Relaxed structures from a DFT study of an adatom of C on free-standing monolayer 1T-HfS2

They can include metastable forms and reference structures, such as a clean host or a free molecule. Learned potentials proposed many of the starting structures, and made any amorphous part.

A slab (CHf36S72, net moment 2 μB), relaxed in r2SCAN+rVV10:
109
Lattice="21.7999 0 0 -10.8999 18.8793 0 0 0 19" pbc="T T F"
S 19.975 1.06 7.527
S 9.08 13.621 7.537
S 12.723 13.62 7.529
S 7.253 16.784 7.537
S 10.877 16.768 7.457
S 1.886 1.049 7.592
S 9.074 1.048 7.596
S 12.713 1.05 7.582
S 16.348 1.053 7.565
S 0.01 4.192 7.58
S 3.641 4.192 7.592
S 7.263 4.187 7.596
S 10.897 4.193 7.589
S 14.534 4.197 7.581
S 18.172 4.195 7.578
S -1.815 7.34 7.583
S 1.821 7.337 7.584
S 5.45 7.335 7.585
S 9.083 7.337 7.582
S 12.719 7.34 7.581
S 16.352 7.343 7.585
S -3.634 10.49 7.583
S -0.001 10.487 7.58
S 3.632 10.483 7.575
S 7.265 10.479 7.567
S 10.903 10.484 7.566
S 14.536 10.493 7.578
S -5.448 13.644 7.581
S -1.818 13.64 7.584
S 1.812 13.636 7.574
S 5.444 13.631 7.557
S -7.23 16.841 7.592
S -3.633 16.789 7.592
S -0.005 16.784 7.584
S 3.626 16.784 7.566
S 5.394 1.016 7.66
Hf -9.097 15.761 8.898
Hf -10.881 18.852 8.899
Hf 7.256 0.003 9.033
Hf 10.898 -0.001 9.025
Hf 14.536 0 9.008
Hf -1.808 3.135 9.008
Hf 1.816 3.141 9.02
Hf 5.448 3.134 9.035
Hf 9.082 3.146 9.034
Hf 12.718 3.146 9.019
Hf 16.355 3.144 9.009
Hf -3.631 6.29 9.019
Hf 0.003 6.291 9.019
Hf 3.636 6.288 9.028
Hf 7.265 6.29 9.025
Hf 10.901 6.294 9.019
Hf 14.535 6.293 9.02
Hf -5.451 9.442 9.02
Hf -1.816 9.439 9.018
Hf 1.818 9.438 9.016
Hf 5.451 9.437 9.013
Hf 9.085 9.441 9.008
Hf 12.717 9.444 9.009
Hf -7.271 12.598 9.01
Hf -3.632 12.588 9.018
Hf 0 12.587 9.015
Hf 3.633 12.585 9.004
Hf 7.266 12.584 8.989
Hf 10.902 12.596 8.985
Hf -5.453 15.731 9.022
Hf -1.818 15.737 9.028
Hf 1.816 15.734 9.012
Hf 5.449 15.732 8.99
Hf 9.079 15.729 8.951
Hf 7.277 18.874 8.983
Hf -7.313 18.848 9.188
C -9.217 17.75 10.057
S 0.005 2.035 10.418
S 14.541 2.094 10.449
S 18.176 2.081 10.436
S -1.812 5.229 10.45
S 10.901 8.398 10.449
S 1.82 11.539 10.448
S 5.456 11.544 10.439
S 9.088 11.552 10.429
S 12.707 11.553 10.437
S -7.318 14.718 10.419
S 3.642 14.685 10.438
S 7.28 14.691 10.412
S 10.913 14.72 10.389
S 5.466 17.827 10.429
S 9.121 17.823 10.388
S 3.625 2.146 10.505
S 7.271 2.1 10.476
S 10.906 2.097 10.462
S 1.812 5.243 10.46
S 9.087 5.249 10.462
S 12.719 5.245 10.456
S 16.353 5.238 10.453
S 5.453 5.25 10.467
S -3.634 8.39 10.455
S 0.001 8.39 10.454
S 3.635 8.395 10.455
S 7.271 8.398 10.451
S 14.53 8.395 10.453
S -5.46 11.548 10.45
S -1.817 11.538 10.454
S -3.636 14.68 10.46
S 0.005 14.682 10.454
S -5.412 17.798 10.506
S -1.81 17.829 10.466
S 1.826 17.829 10.451
S -8.634 18.088 11.543

A slab (CHf36S72, net moment 2 μB), relaxed in HSE06:
109
Lattice="21.8967 0 0 -10.9484 18.9631 0 0 0 19" pbc="T T F"
S 20.069 1.063 7.529
S 5.468 13.692 7.547
S 9.122 13.684 7.531
S 12.78 13.685 7.53
S 10.929 16.846 7.465
S 7.288 16.859 7.53
S 1.896 1.049 7.607
S 9.112 1.053 7.594
S 12.767 1.055 7.573
S 16.42 1.058 7.556
S 0.012 4.209 7.579
S 3.655 4.207 7.592
S 7.293 4.204 7.593
S 10.943 4.212 7.582
S 14.597 4.217 7.573
S 18.254 4.214 7.571
S -1.824 7.373 7.578
S 1.828 7.369 7.579
S 5.473 7.366 7.577
S 9.123 7.369 7.574
S 12.775 7.374 7.574
S 16.424 7.377 7.579
S -3.651 10.538 7.581
S -0.003 10.534 7.575
S 3.647 10.529 7.564
S 7.298 10.526 7.556
S 10.952 10.532 7.559
S 14.601 10.542 7.575
S -5.473 13.707 7.583
S -1.829 13.701 7.582
S 1.818 13.696 7.566
S -7.265 16.92 7.605
S -3.652 16.863 7.594
S -0.008 16.858 7.579
S 3.64 16.859 7.556
S 5.413 1.018 7.669
Hf -9.139 15.832 8.905
Hf 9.117 15.798 8.947
Hf -10.93 18.935 8.909
Hf 7.289 0.004 9.031
Hf 10.946 -0.001 9.016
Hf 14.6 0.001 8.994
Hf 5.472 3.148 9.031
Hf -1.818 3.15 9.001
Hf 1.824 3.155 9.022
Hf 9.123 3.16 9.026
Hf 12.774 3.16 9.007
Hf 16.426 3.158 8.996
Hf -3.648 6.318 9.01
Hf 0.003 6.319 9.011
Hf 3.652 6.316 9.02
Hf 7.296 6.319 9.015
Hf 10.948 6.323 9.008
Hf 14.599 6.322 9.009
Hf -5.476 9.485 9.013
Hf -1.825 9.481 9.01
Hf 1.825 9.48 9.004
Hf 5.474 9.479 8.998
Hf 9.125 9.483 8.995
Hf 12.773 9.486 9
Hf -3.649 12.644 9.015
Hf -0.001 12.643 9.006
Hf 3.648 12.641 8.99
Hf 7.297 12.639 8.975
Hf -7.305 12.654 9.006
Hf 10.95 12.652 8.975
Hf -5.477 15.802 9.024
Hf -1.827 15.807 9.023
Hf 1.823 15.803 9.001
Hf 5.471 15.802 8.975
Hf 7.307 18.959 8.972
Hf -7.345 18.934 9.201
C -9.262 17.828 10.07
S 0 2.049 10.415
S 10.956 2.107 10.449
S 14.605 2.103 10.433
S 18.253 2.091 10.422
S -1.822 5.254 10.438
S 9.127 5.274 10.449
S 12.775 5.268 10.441
S 16.424 5.261 10.438
S -3.65 8.427 10.443
S 0.001 8.428 10.441
S 3.652 8.435 10.439
S 7.302 8.437 10.435
S 10.948 8.436 10.435
S 14.593 8.432 10.44
S -5.484 11.597 10.442
S -1.823 11.588 10.444
S 1.83 11.59 10.433
S 5.479 11.595 10.42
S 9.126 11.603 10.414
S 12.762 11.603 10.426
S 0.008 14.747 10.442
S 3.658 14.75 10.421
S -7.349 14.78 10.416
S 7.308 14.754 10.397
S 10.957 14.781 10.382
S 1.835 17.908 10.435
S 5.488 17.905 10.412
S 9.152 17.901 10.382
S 7.306 2.111 10.468
S 3.642 2.163 10.506
S 1.821 5.271 10.451
S 5.477 5.277 10.456
S -3.649 14.744 10.454
S -5.428 17.875 10.506
S -1.814 17.908 10.457
S -8.647 18.176 11.535

A slab (CHf36S72, charge +2), relaxed in HSE06:
109
Lattice="21.8967 0 0 -10.9484 18.9631 0 0 0 19" pbc="T T F"
S 16.263 1.153 7.173
S 9.13 13.507 7.173
S 20.086 1.002 7.321
S 1.922 1.11 7.281
S 0.019 4.214 7.317
S 18.226 4.225 7.31
S -1.816 7.379 7.318
S 16.405 7.374 7.339
S -3.645 10.537 7.327
S 0.01 10.537 7.333
S 3.665 10.523 7.35
S 14.589 10.52 7.339
S -5.466 13.7 7.318
S -1.818 13.703 7.333
S 1.829 13.698 7.321
S 5.489 13.674 7.31
S 12.772 13.672 7.31
S -7.289 16.872 7.317
S -0.003 16.875 7.35
S 3.639 16.879 7.31
S 7.369 16.896 7.3
S 10.911 16.894 7.321
S 5.505 1.074 7.369
S 9.123 1.072 7.385
S 12.742 1.077 7.361
S 3.683 4.231 7.369
S 7.308 4.219 7.407
S 10.935 4.22 7.404
S 14.559 4.234 7.355
S 1.845 7.372 7.351
S 5.49 7.365 7.385
S 9.122 7.359 7.404
S 12.754 7.364 7.374
S 7.304 10.496 7.361
S 10.946 10.491 7.355
S -3.642 16.875 7.351
Hf 17.993 0.161 8.43
Hf 9.136 15.501 8.43
Hf 0.144 0.083 8.612
Hf -1.827 3.192 8.708
Hf -3.638 6.349 8.736
Hf -7.269 12.637 8.736
Hf 3.634 12.641 8.746
Hf -9.097 15.785 8.708
Hf 1.816 15.79 8.746
Hf 5.47 15.8 8.685
Hf 3.714 0.008 8.775
Hf 7.312 0.001 8.812
Hf 10.915 0.003 8.805
Hf 14.495 0.002 8.781
Hf 1.864 3.212 8.776
Hf 5.495 3.172 8.838
Hf 9.121 3.166 8.85
Hf 12.747 3.176 8.833
Hf 16.372 3.261 8.775
Hf 0.004 6.337 8.753
Hf 3.657 6.332 8.812
Hf 7.303 6.315 8.85
Hf 10.939 6.316 8.847
Hf 14.583 6.349 8.796
Hf -5.46 9.489 8.759
Hf -1.819 9.491 8.76
Hf 1.821 9.486 8.773
Hf 5.46 9.451 8.805
Hf 9.125 9.451 8.833
Hf 12.79 9.455 8.796
Hf 11.01 12.548 8.775
Hf -3.638 12.642 8.76
Hf -0.003 12.64 8.765
Hf 7.249 12.552 8.781
Hf -5.459 15.798 8.753
Hf -1.822 15.797 8.773
S 18.229 2.025 10.075
S -0.011 2.092 10.148
S 7.391 14.796 10.071
S 10.868 14.774 10.076
S -9.142 17.908 10.148
S 5.561 17.965 10.071
S 3.635 2.098 10.221
S 14.617 2.102 10.204
S -1.83 5.243 10.171
S 1.807 5.268 10.22
S 16.441 5.279 10.213
S -3.641 8.425 10.19
S -0.005 8.423 10.197
S 3.637 8.439 10.237
S 14.617 8.439 10.226
S -5.473 11.597 10.19
S -1.821 11.59 10.197
S 1.834 11.602 10.197
S 5.467 11.606 10.22
S 9.129 11.607 10.204
S 12.793 11.599 10.213
S -3.656 14.747 10.197
S -7.323 14.756 10.171
S 0.017 14.75 10.197
S 3.697 14.776 10.162
S -5.483 17.893 10.22
S -1.822 17.894 10.237
S 1.836 17.894 10.22
S 7.296 2.095 10.266
S 10.953 2.095 10.262
S 5.462 5.271 10.266
S 9.125 5.268 10.285
S 12.79 5.275 10.257
S 7.291 8.438 10.262
S 10.963 8.438 10.257
C 9.796 18.297 10.485
S 9.201 17.954 11.827

A slab (CHf36S72, charge +1, net moment 1 μB), relaxed in HSE06:
109
Lattice="21.8967 0 0 -10.9484 18.9631 0 0 0 19" pbc="T T F"
S 1.965 1.173 7.643
S 19.959 1.205 7.627
S 16.349 1.117 7.821
S 18.089 4.354 7.81
S 11.08 16.713 7.829
S 7.286 16.826 7.775
S 3.608 16.852 7.848
S 9.099 1.065 7.925
S 12.73 1.09 7.898
S 0.01 4.175 7.947
S 3.694 4.262 7.91
S 7.324 4.257 7.934
S 9.163 13.647 7.943
S 1.795 13.675 7.932
S 5.465 13.66 7.894
S -0.041 16.849 7.919
S 5.426 1.036 7.955
S 10.94 4.26 7.962
S 14.555 4.276 7.958
S -1.858 7.387 8.003
S 1.814 7.362 7.982
S 5.462 7.381 7.985
S 9.128 7.404 8.01
S 16.387 7.414 8.041
S -3.684 10.536 8.048
S -0.022 10.523 7.988
S 3.635 10.512 7.966
S 7.304 10.519 7.981
S -1.86 13.683 7.991
S -3.699 16.831 7.97
S 12.761 7.416 8.051
S 10.962 10.55 8.062
S 14.58 10.549 8.096
S -5.514 13.69 8.071
S 12.8 13.68 8.101
S -7.374 16.844 8.057
Hf 21.878 0.027 8.703
Hf 19.822 3.296 9.034
Hf 18.214 0.001 9.149
Hf 10.914 0.001 9.339
Hf 5.502 3.144 9.324
Hf 1.926 3.158 9.256
Hf 1.804 15.805 9.33
Hf 5.453 15.804 9.251
Hf 9.1 15.819 9.263
Hf 3.614 18.956 9.263
Hf 3.506 0.002 9.414
Hf 7.251 0.007 9.359
Hf 9.108 3.162 9.368
Hf 12.72 3.167 9.372
Hf 16.31 3.158 9.351
Hf -0.007 6.314 9.392
Hf 3.664 6.335 9.435
Hf 7.291 6.324 9.421
Hf -1.823 9.497 9.436
Hf 1.815 9.478 9.41
Hf 5.468 9.493 9.415
Hf -0.011 12.649 9.405
Hf 3.633 12.643 9.362
Hf 7.286 12.653 9.361
Hf -1.836 15.817 9.397
Hf 10.927 6.332 9.454
Hf 14.561 6.337 9.476
Hf 18.197 6.402 9.463
Hf 9.105 9.483 9.459
Hf 12.752 9.487 9.532
Hf 16.398 9.507 9.506
Hf 10.919 12.63 9.498
Hf -3.653 12.657 9.461
Hf 12.791 15.728 9.508
Hf -5.469 15.83 9.473
Hf -7.29 12.632 9.555
C 1.372 0.02 10.41
S 9.209 18.031 10.446
S 18.311 2.111 10.612
S 5.513 17.944 10.647
S -1.856 5.137 10.73
S 3.666 14.786 10.742
S 7.291 14.82 10.718
S 1.836 17.921 10.742
S 0.501 1.485 10.847
S 7.295 2.113 10.795
S 10.936 2.095 10.799
S 14.589 2.073 10.772
S 3.695 2.163 10.771
S 1.798 5.181 10.784
S 9.102 5.249 10.847
S 16.412 5.224 10.84
S 5.473 5.251 10.824
S -0.003 8.392 10.848
S 1.828 11.598 10.823
S 5.463 11.622 10.811
S 0.01 14.771 10.808
S 10.862 14.831 10.842
S -1.83 17.93 10.795
S -5.488 17.957 10.825
S 12.748 5.238 10.867
S -3.639 8.424 10.912
S 3.636 8.429 10.853
S 7.273 8.435 10.865
S 10.91 8.422 10.916
S 14.588 8.418 10.939
S -1.81 11.594 10.872
S 9.068 11.622 10.876
S -3.639 14.776 10.878
S -5.45 11.592 10.952
S 12.738 11.602 10.958
S -7.293 14.764 10.953
S -8.846 17.782 11.373

A slab (CHf36S72, charge +1, net moment 1 μB), relaxed in HSE06:
109
Lattice="21.8967 0 0 -10.9484 18.9631 0 0 0 19" pbc="T T F"
S 16.372 1.071 7.826
S 20.002 1.085 7.77
S 14.523 4.257 7.809
S 12.744 7.391 7.849
S 14.599 10.521 7.841
S 9.103 13.559 7.771
S -5.454 13.689 7.819
S 12.757 13.673 7.822
S -7.29 16.882 7.805
S -3.631 16.862 7.837
S 10.877 16.897 7.845
S 12.768 1.047 7.856
S 5.485 1.089 7.874
S 9.128 1.067 7.859
S 1.871 1.179 7.866
S 7.294 4.241 7.913
S 10.915 4.232 7.862
S 18.25 4.215 7.882
S -1.783 7.341 7.948
S 9.098 7.388 7.912
S 16.442 7.37 7.862
S -3.62 10.517 7.874
S 0.016 10.516 7.927
S 7.284 10.529 7.935
S 10.926 10.524 7.877
S -1.8 13.683 7.87
S 1.836 13.688 7.904
S 5.482 13.691 7.928
S 0.018 16.852 7.868
S 3.669 16.858 7.895
S 7.347 16.916 7.943
S 3.681 4.259 7.965
S 1.821 7.347 7.995
S 5.466 7.383 7.962
S 3.65 10.523 7.952
S 0.018 4.141 8.066
Hf 0.048 0.084 9.112
Hf 9.127 15.543 9.059
Hf 16.383 3.213 9.208
Hf -7.277 12.647 9.234
Hf -9.109 15.814 9.216
Hf -5.459 15.796 9.24
Hf 7.315 -0.001 9.278
Hf 10.939 0.004 9.293
Hf 14.557 0.026 9.328
Hf 18.166 0.115 9.255
Hf 9.139 3.166 9.315
Hf 12.76 3.173 9.279
Hf 10.943 6.322 9.313
Hf 14.585 6.329 9.27
Hf 18.232 6.317 9.335
Hf -5.468 9.482 9.283
Hf -1.826 9.469 9.349
Hf 12.789 9.458 9.287
Hf -3.637 12.635 9.286
Hf -0.002 12.639 9.34
Hf 11.008 12.574 9.315
Hf 3.633 12.652 9.347
Hf -1.816 15.799 9.287
Hf 1.828 15.809 9.318
Hf 5.475 15.824 9.334
Hf -7.257 18.954 9.293
Hf 20.019 3.103 9.399
Hf 1.938 3.223 9.395
Hf 5.529 3.166 9.366
Hf -0.011 6.306 9.447
Hf 7.312 6.324 9.381
Hf 3.667 6.351 9.436
Hf 1.814 9.481 9.383
Hf 5.466 9.467 9.388
Hf 9.129 9.469 9.364
Hf 7.248 12.578 9.383
S 10.902 14.789 10.635
S -9.144 17.895 10.623
C 20.834 1.456 10.652
S 10.948 2.105 10.73
S 14.559 2.136 10.705
S 18.029 2.17 10.732
S 12.774 5.274 10.721
S 16.373 5.277 10.715
S 14.596 8.437 10.719
S -5.485 11.602 10.701
S 12.803 11.602 10.722
S -7.313 14.761 10.66
S -3.664 14.756 10.701
S -0.003 14.763 10.746
S 7.397 14.791 10.7
S -5.468 17.888 10.704
S -1.827 17.905 10.721
S 1.816 17.918 10.747
S 5.502 17.944 10.735
S 3.712 2.068 10.786
S 7.328 2.08 10.757
S -1.867 5.229 10.812
S 5.507 5.259 10.823
S 9.148 5.261 10.772
S -3.674 8.43 10.755
S -0.015 8.439 10.827
S 7.313 8.436 10.81
S 10.973 8.431 10.754
S 3.654 8.456 10.845
S -1.84 11.598 10.757
S 1.821 11.608 10.793
S 5.469 11.607 10.818
S 9.15 11.603 10.763
S 3.665 14.774 10.769
S 1.855 5.277 10.868
S 9.261 18.815 11.034
S 0.506 1.891 11.23

A slab (CHf36S72, charge +2), relaxed in HSE06:
109
Lattice="21.8967 0 0 -10.9484 18.9631 0 0 0 19" pbc="T T F"
S 9.097 13.51 7.733
S 10.895 16.832 7.741
S 20.039 1.094 7.814
S 12.76 13.648 7.805
S -5.455 13.683 7.822
S -7.282 16.874 7.796
S -3.627 16.87 7.849
S 5.484 1.095 7.889
S 9.126 1.072 7.898
S 12.766 1.055 7.901
S 16.364 1.093 7.857
S 1.857 1.18 7.859
S 7.292 4.233 7.949
S 10.911 4.225 7.911
S 18.209 4.231 7.894
S 14.513 4.256 7.86
S 9.097 7.37 7.941
S 12.737 7.378 7.887
S 16.426 7.368 7.891
S -3.629 10.515 7.884
S 0.011 10.52 7.927
S 7.282 10.506 7.932
S 10.926 10.499 7.884
S 14.592 10.507 7.854
S -1.802 13.69 7.877
S 1.833 13.697 7.905
S 5.479 13.694 7.917
S 0.017 16.863 7.891
S 3.669 16.875 7.91
S 3.693 4.268 7.96
S -1.798 7.343 7.956
S 1.821 7.35 7.996
S 5.47 7.375 7.975
S 3.65 10.522 7.95
S 7.37 16.943 7.957
S 0.01 4.14 8.066
Hf 9.115 15.488 9.008
Hf -10.863 18.912 8.97
Hf -7.27 12.624 9.234
Hf -9.077 15.754 9.189
Hf -5.447 15.791 9.233
Hf 10.934 0.002 9.33
Hf 18.128 0.134 9.262
Hf 12.745 3.175 9.336
Hf 16.348 3.232 9.268
Hf 14.569 6.337 9.318
Hf 12.782 9.45 9.317
Hf -5.474 9.487 9.304
Hf -1.827 9.484 9.35
Hf 11.003 12.545 9.308
Hf -3.634 12.637 9.289
Hf -0.002 12.644 9.342
Hf 3.629 12.652 9.339
Hf -1.813 15.797 9.302
Hf 1.827 15.807 9.328
Hf 5.471 15.816 9.325
Hf -7.243 18.947 9.279
Hf -3.631 18.957 9.303
Hf 14.541 0.021 9.365
Hf 5.539 3.168 9.398
Hf 9.136 3.164 9.365
Hf 19.972 3.174 9.353
Hf 1.964 3.276 9.368
Hf -0.015 6.335 9.442
Hf 7.31 6.323 9.415
Hf 10.935 6.319 9.36
Hf 18.214 6.35 9.36
Hf 3.673 6.374 9.446
Hf 1.812 9.492 9.378
Hf 5.463 9.467 9.393
Hf 9.122 9.457 9.379
Hf 7.239 12.557 9.364
S 10.892 14.795 10.591
S -9.195 17.892 10.573
C 20.897 1.508 10.682
S -5.487 11.609 10.713
S 12.798 11.607 10.728
S -7.322 14.761 10.657
S -3.671 14.755 10.708
S 7.411 14.779 10.668
S -5.492 17.882 10.71
S -1.837 17.899 10.748
S 5.522 17.941 10.748
S 3.667 2.058 10.777
S 7.308 2.071 10.794
S 10.94 2.098 10.779
S 14.564 2.132 10.752
S 18.064 2.183 10.75
S -1.863 5.229 10.814
S 5.489 5.258 10.844
S 9.136 5.261 10.815
S 12.768 5.276 10.772
S 16.376 5.289 10.756
S -3.671 8.441 10.775
S -0.015 8.442 10.828
S 7.303 8.44 10.828
S 10.964 8.436 10.785
S 14.594 8.446 10.751
S -1.839 11.601 10.761
S 1.823 11.611 10.791
S 5.467 11.608 10.813
S 9.144 11.606 10.758
S -0.001 14.761 10.757
S 3.678 14.774 10.768
S 1.818 17.909 10.778
S 1.848 5.276 10.863
S 3.645 8.461 10.852
S 9.333 18.87 11.008
S 0.525 1.87 11.267

A slab (CHf36S72, net moment 2 μB), relaxed in HSE06:
109
Lattice="21.8967 0 0 -10.9484 18.9631 0 0 0 19" pbc="T T F"
S 1.874 1.082 7.513
S 5.499 1.061 7.575
S 9.147 1.064 7.61
S 12.801 1.065 7.645
S 19.983 1.076 7.596
S -0.009 4.227 7.591
S 3.668 4.233 7.577
S 7.326 4.23 7.601
S 10.978 4.227 7.639
S -1.828 7.379 7.628
S 1.833 7.386 7.603
S 5.495 7.391 7.611
S 9.149 7.395 7.64
S -3.647 10.536 7.634
S 0.007 10.541 7.619
S 3.665 10.549 7.624
S 7.323 10.554 7.647
S -5.471 13.689 7.626
S -1.816 13.697 7.618
S 1.842 13.705 7.632
S -7.291 16.842 7.588
S 10.928 16.769 7.589
S -3.635 16.857 7.601
S 0.021 16.862 7.622
S 16.502 1.033 7.728
S 14.63 4.21 7.673
S 18.236 4.216 7.659
S 12.794 7.387 7.659
S 16.43 7.377 7.657
S 14.604 10.539 7.656
S 10.96 10.565 7.673
S 5.494 13.719 7.663
S 12.769 13.684 7.657
S 9.145 13.772 7.723
S 3.68 16.861 7.662
S 7.33 16.877 7.78
Hf 10.929 18.95 8.854
Hf 3.646 0.009 8.991
Hf 7.305 0.009 9.026
Hf 1.83 3.152 8.993
Hf 5.483 3.166 9.006
Hf 9.134 3.166 9.046
Hf 0.015 6.328 9.04
Hf 3.661 6.321 9.028
Hf 7.309 6.327 9.047
Hf 1.837 9.486 9.046
Hf -9.104 15.824 9.046
Hf -5.46 15.812 9.038
Hf -1.815 15.811 9.044
Hf 10.959 0.006 9.057
Hf 14.612 0.01 9.087
Hf -1.796 3.165 9.05
Hf 12.786 3.167 9.09
Hf 16.441 3.163 9.123
Hf -3.634 6.324 9.083
Hf 10.96 6.328 9.078
Hf 14.613 6.328 9.097
Hf -5.461 9.489 9.084
Hf -1.814 9.487 9.059
Hf 5.485 9.487 9.059
Hf 9.136 9.49 9.09
Hf 12.787 9.491 9.096
Hf -3.639 12.649 9.058
Hf 0.01 12.648 9.051
Hf 3.659 12.644 9.071
Hf -7.288 12.654 9.081
Hf 7.314 12.65 9.088
Hf 10.96 12.657 9.121
Hf 1.831 15.81 9.072
Hf 5.473 15.802 9.128
Hf 18.297 0 9.231
Hf 9.15 15.845 9.219
C 9.376 18.048 10.128
S 0.03 2.062 10.407
S 3.653 2.108 10.43
S 1.841 5.254 10.449
S -5.478 17.93 10.447
S -9.146 17.955 10.406
S 7.297 2.114 10.46
S 10.946 2.11 10.496
S 14.601 2.111 10.535
S -1.792 5.269 10.49
S 5.48 5.262 10.461
S 9.125 5.268 10.49
S 12.78 5.274 10.52
S 16.443 5.281 10.536
S -3.629 8.438 10.508
S 0.017 8.428 10.481
S 3.657 8.423 10.475
S 7.301 8.425 10.497
S 10.958 8.431 10.52
S 14.613 8.438 10.526
S -5.455 11.602 10.508
S -1.812 11.596 10.489
S 1.828 11.586 10.489
S 5.476 11.582 10.505
S 9.13 11.591 10.534
S 12.795 11.6 10.535
S 3.633 14.739 10.525
S -7.281 14.776 10.488
S -3.641 14.764 10.479
S -0.001 14.753 10.488
S -1.826 17.918 10.473
S 1.818 17.914 10.504
S 18.302 2.137 10.571
S 7.277 14.711 10.568
S 11 14.784 10.566
S 5.423 17.906 10.571
S 8.598 17.632 11.487

A slab (CHf36S72, net moment 2 μB), relaxed in HSE06:
109
Lattice="21.8967 0 0 -10.9484 18.9631 0 0 0 19" pbc="T T F"
S 1.879 1.084 7.522
S 5.502 1.061 7.592
S 9.148 1.064 7.63
S 19.981 1.078 7.606
S -0.01 4.229 7.605
S 3.67 4.234 7.592
S 7.328 4.231 7.62
S -1.831 7.381 7.648
S 1.832 7.387 7.621
S 5.495 7.391 7.63
S 0.005 10.541 7.641
S 3.664 10.548 7.643
S -5.472 13.687 7.648
S -1.817 13.696 7.641
S -7.291 16.84 7.605
S 10.924 16.764 7.606
S -3.635 16.856 7.621
S 0.019 16.862 7.643
S 16.499 1.033 7.745
S 12.8 1.066 7.666
S 10.979 4.227 7.661
S 14.629 4.211 7.695
S 18.233 4.217 7.678
S 9.15 7.394 7.661
S 12.794 7.386 7.684
S 16.428 7.378 7.68
S -3.649 10.535 7.658
S 14.603 10.538 7.68
S 7.323 10.552 7.666
S 10.961 10.564 7.695
S 1.84 13.704 7.653
S 5.492 13.718 7.681
S 12.769 13.681 7.678
S 9.144 13.771 7.745
S 3.678 16.86 7.681
S 7.33 16.874 7.798
Hf 10.932 18.953 8.858
Hf 3.647 0.008 9.005
Hf 7.306 0.009 9.045
Hf 1.831 3.154 9.006
Hf 5.483 3.166 9.022
Hf 3.661 6.322 9.045
Hf 10.959 0.006 9.079
Hf 14.612 0.009 9.106
Hf -1.797 3.165 9.064
Hf 9.134 3.166 9.067
Hf 12.786 3.167 9.111
Hf 16.44 3.162 9.143
Hf -3.635 6.323 9.104
Hf 0.015 6.328 9.056
Hf 7.309 6.327 9.067
Hf 10.96 6.327 9.103
Hf 14.612 6.327 9.121
Hf -5.462 9.488 9.109
Hf -1.815 9.487 9.082
Hf 1.836 9.485 9.066
Hf 5.484 9.488 9.079
Hf 9.135 9.489 9.111
Hf 12.786 9.491 9.121
Hf -3.64 12.648 9.082
Hf 0.009 12.647 9.074
Hf 3.658 12.642 9.091
Hf 7.314 12.65 9.106
Hf -7.29 12.653 9.104
Hf 10.958 12.656 9.143
Hf -9.105 15.824 9.064
Hf -5.461 15.812 9.057
Hf -1.816 15.81 9.066
Hf 1.829 15.809 9.091
Hf 5.47 15.8 9.147
Hf 18.297 -0.001 9.243
Hf 9.147 15.846 9.243
C 9.384 18.059 10.139
S 0.031 2.061 10.417
S 3.652 2.108 10.444
S -9.148 17.959 10.417
S 7.295 2.114 10.479
S 10.946 2.109 10.518
S -1.791 5.267 10.507
S 1.84 5.252 10.464
S 5.478 5.261 10.479
S 9.124 5.267 10.512
S 12.78 5.273 10.544
S -3.629 8.437 10.532
S 0.017 8.426 10.501
S 3.656 8.422 10.494
S 7.3 8.425 10.518
S 10.956 8.431 10.544
S -5.456 11.602 10.532
S -1.813 11.595 10.512
S 1.828 11.585 10.51
S 5.474 11.581 10.524
S 3.632 14.739 10.545
S -7.283 14.778 10.508
S -3.643 14.765 10.501
S -0.001 14.753 10.51
S -5.48 17.931 10.464
S -1.827 17.918 10.494
S 1.818 17.913 10.524
S 14.602 2.11 10.555
S 18.304 2.134 10.586
S 16.444 5.279 10.558
S 14.613 8.437 10.551
S 9.128 11.59 10.555
S 12.794 11.601 10.558
S 7.27 14.706 10.588
S 11 14.784 10.586
S 5.423 17.906 10.588
S 8.595 17.603 11.478
